Relaxed structures: Cmc21 Si2N2O(100) on R-3m AgScO2(0001)

2 cells of Si2N2O(100) on 6 of AgScO2(0001), with [010] along [1-100]; the film is strained by +0.9% and −1.0% in the plane and +0.0% along its normal. The learned potential PET-MAD placed the film on the substrate, for up to three pairs of terminations. DFT then relaxed up to 6 Å on each side of the interface, with the rest of the substrate held and the rest of the film rigid, and the same atoms of each slab alone.

The interface (18 Ag, 40 N, 56 O, 18 Sc and 40 Si atoms), relaxed in r2SCAN+rVV10:
172
Lattice="-4.7991 -2.7708 0 4.7991 -8.3122 0 0 0 53.76" pbc="T T F"
Ag 0.099 -9.171 6.667
Ag -1.501 -6.401 6.667
Ag -3.1 -3.63 6.667
O 0.014 -11.069 8.06
O -1.586 -8.298 8.06
O 1.587 -8.313 8.14
O -3.185 -5.528 8.06
O -0.013 -5.542 8.14
O -1.613 -2.772 8.14
Sc 3.18 -7.393 9.073
Sc 1.581 -4.622 9.073
Sc -0.019 -1.852 9.073
Sc 1.617 -10.142 9.197
Sc 0.018 -7.371 9.197
Sc -1.582 -4.601 9.197
O -0.027 -9.247 10.162
O 3.223 -9.218 10.152
O -1.627 -6.477 10.162
O 1.623 -6.447 10.152
O -3.227 -3.706 10.162
O 0.023 -3.676 10.152
Ag 0 -9.236 12.214
Ag -1.6 -6.465 12.214
Ag 1.6 -6.465 12.214
Ag -3.199 -3.694 12.214
Ag 0 -3.694 12.214
Ag -1.6 -0.924 12.214
O 0 -9.236 14.281
O -1.6 -6.465 14.281
O 1.6 -6.465 14.281
O -3.199 -3.694 14.281
O 0 -3.694 14.281
O -1.6 -0.924 14.281
Sc 1.6 -8.312 15.309
Sc 0 -5.542 15.309
Sc 3.199 -5.542 15.309
Sc -1.6 -2.771 15.309
Sc 1.6 -2.771 15.309
Sc 0 0 15.309
O 0 -7.389 16.338
O 3.199 -7.389 16.338
O -1.6 -4.618 16.338
O 1.6 -4.618 16.338
O -3.199 -1.847 16.338
O 0 -1.847 16.338
Ag 0 -7.389 18.405
Ag 3.199 -7.389 18.405
Ag -1.6 -4.618 18.405
Ag 1.6 -4.618 18.405
Ag -3.199 -1.847 18.405
Ag 0 -1.847 18.405
O 0.06 -7.374 20.464
O 3.125 -7.403 20.475
O -1.581 -4.574 20.462
O 1.626 -4.62 20.479
O -0.05 -1.87 20.471
O -3.174 -1.842 20.468
Sc -0.029 -9.279 21.431
Sc -3.257 -3.7 21.45
Sc 3.179 -9.203 21.501
Sc -1.558 -6.449 21.474
Sc 0.059 -3.724 21.486
Sc 1.616 -6.415 21.592
O -0.044 -0.037 22.416
O -1.5 -8.292 22.487
O -3.159 -5.478 22.512
O -0.009 -5.52 22.522
O 1.52 -8.317 22.648
O -1.586 -2.816 22.627
Ag 0.071 -7.768 24.046
Ag -1.826 -4.527 24.128
Ag -0.465 -1.844 24.138
O -1.575 -6.719 24.859
O -3.933 -3.217 24.981
Si 0.999 -7.817 26.365
Si -1.556 -6.535 26.439
Si -1.343 -3.622 26.384
Si -3.961 -2.502 26.386
N 0.121 -9.259 26.733
N -2.276 -2.264 26.795
N 0.121 -6.462 26.885
N -2.247 -5.016 26.879
N 2.518 -7.828 27.186
N 0.154 -3.65 27.235
N 2.519 -5.049 27.344
N 0.105 -0.856 27.501
Si 3.458 -6.44 27.662
Si 0.844 -5.161 27.708
Si 1.057 -2.247 27.731
Si -1.588 -1.005 27.72
O -1.006 -9.308 29.256
O 0.619 -5.507 29.274
O -3.362 -5.184 29.296
O -1.862 -1.367 29.279
Si 3.394 -6.416 30.845
Si 0.754 -5.168 30.847
Si 0.995 -2.26 30.845
Si -1.645 -1.012 30.847
N 2.442 -7.81 31.212
N 2.437 -5.042 31.213
N 0.042 -3.654 31.212
N 0.038 -0.886 31.213
N 0.042 -9.195 31.777
N 0.038 -6.427 31.776
N -2.357 -5.039 31.777
N -2.361 -2.271 31.776
Si 0.995 -7.801 32.144
Si -1.645 -6.554 32.143
Si -1.405 -3.645 32.144
Si -4.045 -2.397 32.143
O 1.414 -7.861 33.712
O -1.794 -6.938 33.713
O -0.986 -3.705 33.712
O -4.194 -2.782 33.713
Si 0.995 -7.801 35.281
Si -1.645 -6.553 35.282
Si -1.405 -3.645 35.281
Si -4.045 -2.397 35.282
N 0.042 -9.195 35.648
N 0.038 -6.428 35.649
N -2.357 -5.039 35.648
N -2.362 -2.272 35.649
N 2.442 -7.81 36.213
N 2.438 -5.042 36.212
N 0.042 -3.654 36.213
N 0.038 -0.886 36.212
Si 3.394 -6.416 36.58
Si 0.754 -5.168 36.579
Si 0.995 -2.259 36.58
Si -1.645 -1.012 36.579
O -0.986 -9.247 38.148
O 0.605 -5.552 38.149
O -3.385 -5.09 38.148
O -1.795 -1.396 38.149
Si 3.394 -6.416 39.717
Si 0.754 -5.168 39.718
Si 0.995 -2.26 39.717
Si -1.645 -1.012 39.718
N 2.442 -7.81 40.084
N 2.437 -5.042 40.085
N 0.042 -3.654 40.084
N 0.038 -0.886 40.085
N 0.042 -9.195 40.649
N 0.038 -6.427 40.648
N -2.357 -5.039 40.649
N -2.361 -2.271 40.648
Si 0.995 -7.801 41.016
Si -1.645 -6.554 41.015
Si -1.405 -3.645 41.016
Si -4.045 -2.397 41.015
O 1.399 -7.838 42.584
O -1.762 -6.956 42.586
O -1 -3.682 42.584
O -4.161 -2.8 42.586
Si 0.963 -7.856 44.151
Si -1.667 -6.553 44.16
Si -1.436 -3.7 44.151
Si -4.067 -2.397 44.16
N 0.002 -9.215 44.471
N -2.397 -5.059 44.471
N 0.028 -6.467 44.559
N -2.372 -2.311 44.559
N 2.431 -7.825 45.04
N 0.032 -3.669 45.04
Si 0.818 -5.105 45.083
N 2.463 -5.08 45.072
Si -1.582 -0.949 45.083
N 0.064 -0.924 45.072
Si 3.46 -6.446 45.651
Si 1.06 -2.29 45.651
O -0.986 -9.355 47.122
O -3.386 -5.199 47.122

The strained slab of Cmc21 Si2N2O(100) alone (40 N, 20 O and 40 Si atoms), relaxed in r2SCAN+rVV10:
100
Lattice="-4.7991 -2.7708 0 4.7991 -8.3122 0 0 0 35.84" pbc="T T F"
O -1.741 -7.024 6.752
O -4.14 -2.868 6.752
Si -1.64 -6.622 8.209
Si -4.039 -2.466 8.209
N 0.089 -9.231 8.8
Si 0.926 -7.816 8.755
N 0.072 -6.42 8.804
N -2.31 -5.075 8.8
Si -1.474 -3.66 8.755
N -2.327 -2.264 8.804
N 2.503 -7.818 9.281
N 0.103 -3.662 9.28
N 2.495 -5.013 9.403
N 0.095 -0.857 9.404
Si 3.422 -6.396 9.694
Si 0.831 -5.168 9.703
Si 1.023 -2.24 9.694
Si -1.568 -1.012 9.703
O -0.984 -9.3 11.27
O 0.583 -5.546 11.268
O -3.383 -5.143 11.27
O -1.817 -1.389 11.268
Si 3.397 -6.42 12.836
Si 0.758 -5.172 12.838
Si 0.998 -2.264 12.836
Si -1.642 -1.016 12.838
N 2.445 -7.814 13.203
N 2.441 -5.046 13.205
N 0.045 -3.658 13.203
N 0.041 -0.89 13.205
N 0.046 -9.199 13.768
N 0.041 -6.431 13.767
N -2.354 -5.043 13.768
N -2.358 -2.275 13.767
Si 0.998 -7.805 14.135
Si -1.642 -6.558 14.134
Si -1.401 -3.649 14.135
Si -4.041 -2.401 14.134
O 1.417 -7.865 15.704
O -1.791 -6.942 15.704
O -0.983 -3.709 15.704
O -4.191 -2.786 15.704
Si 0.998 -7.805 17.272
Si -1.642 -6.557 17.274
Si -1.402 -3.649 17.272
Si -4.042 -2.401 17.274
N 0.045 -9.2 17.639
N 0.041 -6.432 17.64
N -2.354 -5.043 17.639
N -2.358 -2.276 17.64
N 2.445 -7.814 18.204
N 2.441 -5.046 18.203
N 0.046 -3.658 18.204
N 0.041 -0.89 18.203
Si 3.398 -6.42 18.571
Si 0.758 -5.172 18.57
Si 0.998 -2.263 18.571
Si -1.642 -1.016 18.57
O -0.983 -9.251 20.14
O 0.608 -5.556 20.14
O -3.382 -5.094 20.14
O -1.791 -1.4 20.14
Si 3.397 -6.42 21.708
Si 0.758 -5.172 21.709
Si 0.998 -2.264 21.708
Si -1.642 -1.016 21.709
N 2.445 -7.814 22.075
N 2.441 -5.046 22.076
N 0.045 -3.658 22.075
N 0.041 -0.89 22.076
N 0.046 -9.199 22.64
N 0.041 -6.431 22.639
N -2.354 -5.043 22.64
N -2.358 -2.275 22.639
Si 0.998 -7.805 23.007
Si -1.642 -6.558 23.006
Si -1.401 -3.649 23.007
Si -4.041 -2.401 23.006
O 1.402 -7.842 24.575
O -1.759 -6.96 24.577
O -0.997 -3.686 24.575
O -4.158 -2.804 24.577
Si 0.966 -7.86 26.142
Si -1.433 -3.704 26.142
Si -1.664 -6.557 26.151
Si -4.063 -2.401 26.151
N 0.005 -9.219 26.462
N -2.394 -5.063 26.462
N 0.031 -6.471 26.55
N -2.368 -2.314 26.55
N 2.434 -7.829 27.031
N 0.035 -3.673 27.031
Si 0.821 -5.109 27.074
N 2.467 -5.084 27.063
Si -1.578 -0.953 27.074
N 0.067 -0.928 27.063
Si 3.463 -6.45 27.642
Si 1.063 -2.294 27.642
O -0.983 -9.36 29.113
O -3.382 -5.203 29.113
